Relaxed crystal structures

Cs2Ba2Te3 (R-3m), relaxed in r2SCAN+rVV10:
{"group": "R-3m", "cell": {"a": 5.256, "c": 41.365}, "sites": [["Te", "3a", 0, 0, 0], ["Te", "6c", 0, 0, 0.2416], ["Cs", "6c", 0, 0, 0.1373], ["Ba", "6c", 0, 0, 0.3792]]}

Cu2Te3I2 (R-3m), relaxed in r2SCAN+rVV10:
{"group": "R-3m", "cell": {"a": 4.232, "c": 41.692}, "sites": [["Te", "3a", 0, 0, 0], ["Cu", "6c", 0, 0, 0.2286], ["I", "6c", 0, 0, 0.1249], ["Te", "6c", 0, 0, 0.2895]]}

PbSn2Te4 (R-3m), relaxed in r2SCAN+rVV10:
{"group": "R-3m", "cell": {"a": 4.289, "c": 42.637}, "sites": [["Pb", "3a", 0, 0, 0], ["Sn", "6c", 0, 0, 0.2397], ["Te", "6c", 0, 0, 0.1321], ["Te", "6c", 0, 0, 0.3805]]}

MgAl2Te4 (R-3m), relaxed in optB88-vdW:
{"group": "R-3m", "cell": {"a": 4.256, "c": 42.3}, "sites": [["Mg", "3a", 0, 0, 0], ["Al", "6c", 0, 0, 0.2366], ["Te", "6c", 0, 0, 0.1251], ["Te", "6c", 0, 0, 0.2968]]}

ScAl2Te4 (R-3m), relaxed in optB88-vdW:
{"group": "R-3m", "cell": {"a": 4.197, "c": 43.206}, "sites": [["Sc", "3a", 0, 0, 0], ["Al", "6c", 0, 0, 0.2346], ["Te", "6c", 0, 0, 0.1268], ["Te", "6c", 0, 0, 0.2955]]}

YIn2Te4 (R-3m), relaxed in r2SCAN+rVV10:
{"group": "R-3m", "cell": {"a": 4.42, "c": 44.446}, "sites": [["Y", "3a", 0, 0, 0], ["In", "6c", 0, 0, 0.2307], ["Te", "6c", 0, 0, 0.1319], ["Te", "6c", 0, 0, 0.2951]]}

CaAl2Te4 (R-3m), relaxed in optB88-vdW:
{"group": "R-3m", "cell": {"a": 4.316, "c": 43.503}, "sites": [["Ca", "3a", 0, 0, 0], ["Al", "6c", 0, 0, 0.234], ["Te", "6c", 0, 0, 0.1263], ["Te", "6c", 0, 0, 0.2921]]}

Ga2GeTe4 (R-3m), relaxed in r2SCAN+rVV10:
{"group": "R-3m", "cell": {"a": 4.168, "c": 43.102}, "sites": [["Ge", "3a", 0, 0, 0], ["Ga", "6c", 0, 0, 0.2355], ["Te", "6c", 0, 0, 0.1258], ["Te", "6c", 0, 0, 0.2946]]}
